Relaxed structures: I4/m CsAgO(101) on Cm B4C(010)

2 cells of CsAgO(101) on 3 of B4C(010), with [1-1-1] along [101]; the film is strained by +1.0% and −4.2% in the plane and +2.2% along its normal. The learned potential PET-MAD placed the film on the substrate, for up to three pairs of terminations. DFT then relaxed up to 6 Å on each side of the interface, with the rest of the substrate held and the rest of the film rigid, and the same atoms of each slab alone.

The strained slab of I4/m CsAgO(101) alone (32 Ag, 32 Cs and 32 O atoms), relaxed in r2SCAN+rVV10:
96
Lattice="0.8306 7.6664 0 -15.1239 0 0 0 0 34.56" pbc="T T F"
Cs -5.9 5.022 6.597
Cs -13.497 5.05 6.596
O -13.838 2.689 7.696
O -6.272 2.673 7.699
Ag -6.156 0.749 8.32
Ag -13.718 0.764 8.314
Cs -10.063 6.014 8.283
Cs -2.499 6.023 8.29
Ag -8.128 2.96 8.477
Ag -0.571 2.969 8.474
O -12.798 6.481 9.009
O -5.237 6.467 9.016
O -2.384 3.31 9.348
O -9.94 3.305 9.351
Ag -7.067 6.8 9.888
Ag 0.498 6.812 9.887
Ag -9.852 1.371 10.025
Ag -2.291 1.378 10.026
Cs -12.609 3.698 10.282
Cs -5.052 3.69 10.289
O -8.919 7.103 10.719
O -1.353 7.111 10.722
Cs -8.892 4.395 11.924
Cs -1.329 4.401 11.922
Cs -11.605 7.382 11.875
Cs -4.044 7.383 11.876
O -11.575 4.691 13.04
O -4.013 4.691 13.04
Cs -8.762 0.357 13.505
Cs -1.2 0.357 13.505
Ag -11.486 2.796 13.808
Ag -3.925 2.796 13.808
Ag -13.438 4.989 13.816
Ag -5.876 4.989 13.816
O -11.408 0.899 14.575
O -3.846 0.899 14.575
O -7.74 5.279 14.595
O -0.178 5.279 14.595
Ag -13.273 1.194 15.351
Ag -5.712 1.194 15.351
Ag -7.66 3.382 15.362
Ag -0.098 3.382 15.362
Cs -10.389 5.82 15.665
Cs -2.827 5.82 15.665
O -7.573 1.488 16.131
O -0.012 1.488 16.131
Cs -10.207 1.796 17.283
Cs -2.645 1.796 17.283
Cs -14.243 6.449 17.258
Cs -6.681 6.449 17.258
O -9.312 6.758 18.412
O -1.75 6.758 18.412
Cs -14.061 2.425 18.876
Cs -6.5 2.425 18.876
Ag -9.223 4.863 19.179
Ag -1.661 4.863 19.179
Ag -11.175 7.056 19.188
Ag -3.613 7.056 19.188
O -9.145 2.966 19.947
O -1.583 2.966 19.947
O -13.039 7.347 19.966
O -5.477 7.347 19.966
Ag -11.01 3.261 20.722
Ag -3.449 3.261 20.722
Ag -12.959 5.449 20.734
Ag -5.397 5.449 20.734
Cs -8.956 0.221 21.037
Cs -1.395 0.221 21.037
O -12.872 3.555 21.502
O -5.31 3.555 21.502
Cs -7.999 3.854 22.623
Cs -0.437 3.854 22.623
Cs -12.833 0.862 22.68
Cs -5.271 0.862 22.68
O -7.971 1.149 23.841
O -0.409 1.149 23.841
Cs -11.832 4.54 24.264
Cs -4.27 4.54 24.264
Ag -7.018 6.88 24.534
Ag 0.544 6.88 24.534
Ag -9.827 1.455 24.674
Ag -2.265 1.455 24.674
O -14.492 4.945 25.208
O -6.93 4.945 25.208
O -11.655 1.776 25.566
O -4.093 1.776 25.566
Ag -8.752 5.283 26.063
Ag -1.19 5.283 26.063
Ag -10.747 7.483 26.238
Ag -3.185 7.483 26.238
Cs -14.412 2.237 26.294
Cs -6.85 2.237 26.294
O -10.61 5.548 26.833
O -3.048 5.548 26.833
Cs -10.989 3.23 28.042
Cs -3.427 3.23 28.042

The interface (32 Ag, 216 B, 54 C, 32 Cs and 32 O atoms), relaxed in r2SCAN+rVV10:
366
Lattice="0.8306 7.6664 0 -15.1239 0 0 0 0 53.76" pbc="T T F"
B -13.189 0.155 7.239
B -8.148 0.155 7.239
B -3.107 0.155 7.239
B -13.478 1.666 7.488
B -8.437 1.666 7.488
B -3.396 1.666 7.488
B -14.651 0.518 7.868
B -9.61 0.518 7.868
B -4.569 0.518 7.868
B -12.177 6.344 7.981
B -7.136 6.344 7.981
B -2.095 6.344 7.981
B -12.078 1.214 8.333
B -7.037 1.214 8.333
B -1.996 1.214 8.333
C -12.891 2.494 8.633
C -7.85 2.494 8.633
C -2.809 2.494 8.633
C -10.808 0.466 8.725
C -5.767 0.466 8.725
C -0.726 0.466 8.725
B -12.223 3.897 8.789
B -7.181 3.897 8.789
B -2.14 3.897 8.789
C -13.074 5.29 8.785
C -8.033 5.29 8.785
C -2.992 5.29 8.785
B -10.648 6.657 8.778
B -5.606 6.657 8.778
B -0.565 6.657 8.778
B -9.688 5.214 8.898
B -4.647 5.214 8.898
B 0.395 5.214 8.898
B -10.693 4.025 9.662
B -5.651 4.025 9.662
B -0.61 4.025 9.662
B -12.159 6.535 9.734
B -7.118 6.535 9.734
B -2.076 6.535 9.734
B -10.07 1.012 10.082
B -5.028 1.012 10.082
B 0.013 1.012 10.082
B -13.561 1.953 10.072
B -8.519 1.953 10.072
B -3.478 1.953 10.072
B -12.161 4.85 10.241
B -7.12 4.85 10.241
B -2.079 4.85 10.241
B -10.693 5.741 10.249
B -5.651 5.741 10.249
B -0.61 5.741 10.249
B -13.591 0.205 10.62
B -8.549 0.205 10.62
B -3.508 0.205 10.62
B -10.067 2.73 10.604
B -5.026 2.73 10.604
B 0.015 2.73 10.604
B -10.089 0.014 11.529
B -5.047 0.014 11.529
B -0.006 0.014 11.529
B -12.58 1.423 11.509
B -7.539 1.423 11.509
B -2.498 1.423 11.509
C -10.943 1.492 11.509
C -5.902 1.492 11.509
C -0.86 1.492 11.509
B -13.555 2.927 11.525
B -8.513 2.927 11.525
B -3.472 2.927 11.525
C -12.891 4.367 11.568
C -7.85 4.367 11.568
C -2.809 4.367 11.568
B -13.966 5.31 11.569
B -8.925 5.31 11.569
B -3.884 5.31 11.569
C -9.975 6.282 11.558
C -4.933 6.282 11.558
C 0.108 6.282 11.558
B -13.594 0.189 12.436
B -8.553 0.189 12.436
B -3.511 0.189 12.436
B -10.053 2.734 12.428
B -5.011 2.734 12.428
B 0.03 2.734 12.428
B -12.149 4.849 12.887
B -7.108 4.849 12.887
B -2.067 4.849 12.887
B -10.652 5.756 12.901
B -5.611 5.756 12.901
B -0.57 5.756 12.901
B -10.044 1.016 12.964
B -5.003 1.016 12.964
B 0.039 1.016 12.964
B -13.588 1.923 12.95
B -8.547 1.923 12.95
B -3.506 1.923 12.95
B -10.658 4.022 13.414
B -5.617 4.022 13.414
B -0.575 4.022 13.414
B -12.158 6.567 13.423
B -7.117 6.567 13.423
B -2.075 6.567 13.423
C -10.776 0.557 14.323
C -5.735 0.557 14.323
C -0.693 0.557 14.323
B -11.865 1.486 14.323
B -6.824 1.486 14.323
B -1.782 1.486 14.323
C -12.928 2.435 14.323
C -7.887 2.435 14.323
C -2.846 2.435 14.323
B -12.188 3.832 14.323
B -7.147 3.832 14.323
B -2.106 3.832 14.323
C -13.044 5.339 14.323
B -9.655 5.252 14.323
C -8.003 5.339 14.323
B -4.614 5.252 14.323
C -2.962 5.339 14.323
B 0.427 5.252 14.323
B -10.62 6.772 14.323
B -5.578 6.772 14.323
B -0.537 6.772 14.323
B -10.658 4.022 15.232
B -5.617 4.022 15.232
B -0.575 4.022 15.232
B -12.158 6.567 15.223
B -7.117 6.567 15.223
B -2.075 6.567 15.223
B -10.044 1.016 15.683
B -5.003 1.016 15.683
B 0.039 1.016 15.683
B -13.588 1.923 15.696
B -8.547 1.923 15.696
B -3.506 1.923 15.696
B -10.652 5.756 15.746
B -5.611 5.756 15.746
B -0.57 5.756 15.746
B -12.149 4.849 15.76
B -7.108 4.849 15.76
B -2.067 4.849 15.76
B -13.594 0.189 16.21
B -8.553 0.189 16.21
B -3.511 0.189 16.21
B -10.053 2.734 16.219
B -5.011 2.734 16.219
B 0.03 2.734 16.219
B -12.591 1.418 17.119
B -7.55 1.418 17.119
B -2.509 1.418 17.119
C -10.939 1.506 17.119
C -5.897 1.506 17.119
C -0.856 1.506 17.119
B -13.556 2.938 17.119
B -8.514 2.938 17.119
B -3.473 2.938 17.119
C -12.881 4.39 17.119
C -7.84 4.39 17.119
C -2.799 4.39 17.119
B -13.97 5.319 17.119
B -8.929 5.319 17.119
B -3.888 5.319 17.119
C -9.992 6.268 17.119
C -4.951 6.268 17.119
C 0.09 6.268 17.119
B -9.252 7.665 17.119
B -4.211 7.665 17.119
B 0.83 7.665 17.119
B -13.594 0.189 18.028
B -8.553 0.189 18.028
B -3.511 0.189 18.028
B -10.053 2.734 18.019
B -5.011 2.734 18.019
B 0.03 2.734 18.019
B -13.588 1.923 18.541
B -8.547 1.923 18.541
B -3.506 1.923 18.541
B -12.149 4.849 18.478
B -7.108 4.849 18.478
B -2.067 4.849 18.478
B -10.652 5.756 18.492
B -5.611 5.756 18.492
B -0.57 5.756 18.492
B -10.044 1.016 18.555
B -5.003 1.016 18.555
B 0.039 1.016 18.555
B -10.658 4.022 19.006
B -5.617 4.022 19.006
B -0.575 4.022 19.006
B -12.158 6.567 19.015
B -7.117 6.567 19.015
B -2.075 6.567 19.015
C -10.808 0.537 19.866
C -0.723 0.541 19.872
C -5.763 0.551 19.877
B -11.9 1.464 19.888
B -6.857 1.477 19.889
B -1.795 1.485 19.877
C -12.919 2.456 19.884
C -7.879 2.464 19.888
C -2.834 2.462 19.895
B -12.189 3.845 19.917
B -7.151 3.853 19.921
B -2.103 3.859 19.934
C -13.046 5.335 19.929
B -9.655 5.258 19.928
C -8.009 5.347 19.921
B -4.61 5.265 19.936
C -2.962 5.345 19.942
B 0.43 5.256 19.939
B -10.627 6.755 19.923
B -5.586 6.769 19.919
B -0.545 6.761 19.925
B -10.659 4.038 20.813
B -0.577 4.044 20.846
B -5.632 4.056 20.837
B -12.169 6.545 20.833
B -7.136 6.574 20.833
B -2.082 6.566 20.842
B -10.048 1.021 21.165
B -5.014 1.038 21.184
B 0.041 1.001 21.182
B -13.616 1.887 21.193
B -8.577 1.904 21.2
B -3.542 1.94 21.211
B -12.174 4.839 21.377
B -7.166 4.872 21.366
B -2.087 4.859 21.417
B -10.625 5.754 21.38
B -5.602 5.788 21.369
B -0.539 5.777 21.392
B -13.628 0.176 21.745
B -10.036 2.701 21.67
B -5.014 2.726 21.723
B 0.053 2.7 21.717
B -8.597 0.201 21.76
B -3.549 0.208 21.773
B -2.513 1.417 22.528
B -10.174 0.043 22.584
B -0.012 0.039 22.643
B -5.078 0.077 22.631
B -12.644 1.351 22.565
B -7.607 1.402 22.593
C -5.947 1.475 22.645
C -11.002 1.453 22.657
C -0.877 1.455 22.659
B -13.559 2.783 22.664
B -8.573 2.811 22.687
B -3.488 2.881 22.688
C -7.911 4.348 22.738
C -12.867 4.284 22.756
C -2.829 4.386 22.779
C -9.986 6.299 22.82
C 0.181 6.287 22.823
C -4.936 6.359 22.808
B -14.137 5.001 23.249
B -4.107 5.078 23.159
B -9.219 5.01 23.277
B -10.198 2.671 23.404
B -5.039 2.539 23.456
B 0.045 2.524 23.464
B -6.74 4.308 23.605
B -11.689 4.185 23.666
B -0.392 5.421 23.975
B -5.518 5.536 23.962
B -2.013 4.65 24.142
B -10.767 5.926 24.125
B -5.277 4.012 24.306
B -0.123 3.955 24.29
B -10.277 4.122 24.359
O -11.032 6.681 25.175
O -2.607 4.916 25.321
Cs -2.655 0.181 25.471
Cs -8.284 7.375 25.456
Ag -9.78 3.054 26.144
Ag -5.346 5.331 26.127
Cs -13.9 1.564 26.553
Ag -1.929 3.443 26.624
Cs -6.382 1.597 26.81
Ag -12.161 6.068 26.777
O -9.132 1.764 27.721
O -1.665 1.8 27.849
O -5.612 6.366 27.911
O -13.46 6.119 28.319
Ag -10.977 2.066 28.549
Ag -3.483 2.249 28.656
Ag -5.423 4.496 28.728
Ag -13.046 4.21 28.793
Cs -0.864 6.63 29
Cs -8.341 6.675 29.051
O -12.819 2.275 29.382
O -5.348 2.586 29.436
Cs -0.446 2.62 30.49
Cs -8.102 2.708 30.496
Cs -12.143 7.336 30.54
Cs -4.608 7.478 30.527
O -7.263 7.645 31.681
O 0.299 7.645 31.681
Cs -12.012 3.311 32.145
Cs -4.45 3.311 32.145
Ag -7.174 5.75 32.448
Ag 0.388 5.75 32.448
Ag -9.956 0.277 32.457
Ag -2.394 0.277 32.457
O -11.82 0.567 33.235
O -4.258 0.567 33.235
O -14.657 3.853 33.216
O -7.095 3.853 33.216
Ag -8.961 4.148 33.991
Ag -1.399 4.148 33.991
Ag -10.909 6.336 34.003
Ag -3.348 6.336 34.003
Cs -14.469 1.108 34.305
Cs -6.907 1.108 34.305
O -10.823 4.442 34.771
O -3.261 4.442 34.771
Cs -10.761 1.737 35.898
Cs -3.199 1.737 35.898
Cs -13.456 4.75 35.923
Cs -5.894 4.75 35.923
O -13.392 2.045 37.052
O -5.83 2.045 37.052
Cs -9.749 5.379 37.517
Cs -2.187 5.379 37.517
Ag -13.303 0.15 37.82
Ag -5.741 0.15 37.82
Ag -7.693 2.344 37.829
Ag -0.131 2.344 37.829
O -9.557 2.634 38.607
O -1.995 2.634 38.607
O -12.394 5.92 38.587
O -4.832 5.92 38.587
Ag -9.477 0.737 39.374
Ag -1.915 0.737 39.374
Ag -14.26 6.215 39.363
Ag -6.698 6.215 39.363
Cs -12.206 3.175 39.677
Cs -4.644 3.175 39.677
O -8.56 6.509 40.143
O -0.998 6.509 40.143
Cs -8.538 3.758 41.243
Cs -0.976 3.758 41.243
Cs -11.189 6.816 41.334
Cs -3.627 6.816 41.334
O -11.189 4.08 42.489
O -3.627 4.08 42.489
Cs -7.487 7.433 42.915
Cs 0.075 7.433 42.915
Ag -13.095 4.41 43.186
Ag -5.533 4.41 43.186
Ag -11.091 2.194 43.304
Ag -3.529 2.194 43.304
O -7.44 4.725 43.868
O 0.122 4.725 43.868
O -10.998 0.327 44.174
O -3.436 0.327 44.174
Ag -7.334 2.864 44.7
Ag 0.228 2.864 44.7
Ag -12.925 0.64 44.857
Ag -5.363 0.64 44.857
Cs -10.073 5.166 44.949
Cs -2.511 5.166 44.949
O -14.828 0.985 45.462
O -7.266 0.985 45.462
Cs -9.59 0.862 46.698
Cs -2.028 0.862 46.698

The strained slab of I4/m CsAgO(101) alone (32 Ag, 32 Cs and 32 O atoms), relaxed in r2SCAN+rVV10:
96
Lattice="0.8306 7.6664 0 -15.1239 0 0 0 0 35.84" pbc="T T F"
Cs -7.495 5.787 7.23
Cs 0.068 5.789 7.228
O -9.856 5.682 8.352
O -2.293 5.686 8.351
Cs -14.607 1.476 8.924
Cs -7.046 1.477 8.924
Ag -11.749 6.019 8.982
Ag -4.186 6.022 8.982
Ag -9.789 3.803 9.127
Ag -2.225 3.806 9.126
O -13.663 6.34 9.689
O -6.1 6.342 9.69
O -9.675 1.946 9.975
O -2.112 1.949 9.973
Ag -13.564 4.467 10.539
Ag -6.001 4.469 10.539
Ag -11.575 2.263 10.66
Ag -4.012 2.265 10.658
Cs -8.794 6.887 10.92
Cs -1.233 6.89 10.92
O -13.479 2.584 11.359
O -5.916 2.586 11.359
Cs -12.64 7.503 12.507
Cs -5.079 7.506 12.507
Cs -8.557 2.888 12.583
Cs -0.995 2.888 12.584
O -8.544 0.146 13.683
O -0.982 0.146 13.683
Cs -12.462 3.479 14.148
Cs -4.9 3.479 14.148
Ag -10.406 0.445 14.459
Ag -2.844 0.445 14.459
Ag -7.624 5.918 14.451
Ag -0.062 5.918 14.451
O -12.271 0.735 15.238
O -4.709 0.735 15.238
O -7.546 4.021 15.218
O 0.016 4.021 15.218
Ag -9.411 4.316 15.994
Ag -1.85 4.316 15.994
Ag -11.36 6.504 16.005
Ag -3.798 6.504 16.005
Cs -14.919 1.276 16.308
Cs -7.357 1.276 16.308
O -11.273 4.61 16.773
O -3.711 4.61 16.773
Cs -11.211 1.905 17.901
Cs -3.649 1.905 17.901
Cs -13.907 4.918 17.926
Cs -6.345 4.918 17.926
O -13.843 2.213 19.055
O -6.281 2.213 19.055
Cs -10.199 5.547 19.519
Cs -2.637 5.547 19.519
Ag -13.754 0.319 19.822
Ag -6.192 0.319 19.822
Ag -8.143 2.512 19.831
Ag -0.581 2.512 19.831
O -10.008 2.802 20.609
O -2.446 2.802 20.609
O -12.845 6.088 20.59
O -5.283 6.088 20.59
Ag -9.928 0.905 21.377
Ag -2.366 0.905 21.377
Ag -7.148 6.383 21.366
Ag 0.414 6.383 21.366
Cs -12.656 3.343 21.68
Cs -5.094 3.343 21.68
O -9.01 6.677 22.145
O -1.448 6.677 22.145
Cs -8.988 3.926 23.245
Cs -1.426 3.926 23.245
Cs -11.639 6.984 23.336
Cs -4.077 6.984 23.336
O -11.639 4.248 24.491
O -4.077 4.248 24.491
Cs -7.938 7.601 24.917
Cs -0.376 7.601 24.917
Ag -13.546 4.578 25.188
Ag -5.984 4.578 25.188
Ag -11.541 2.362 25.306
Ag -3.98 2.362 25.306
O -7.89 4.893 25.87
O -0.328 4.893 25.87
O -11.448 0.495 26.177
O -3.886 0.495 26.177
Ag -7.785 3.032 26.702
Ag -0.223 3.032 26.702
Ag -13.376 0.808 26.859
Ag -5.814 0.808 26.859
Cs -10.524 5.334 26.951
Cs -2.962 5.334 26.951
O -7.717 1.153 27.464
O -0.155 1.153 27.464
Cs -10.041 1.03 28.701
Cs -2.479 1.03 28.701
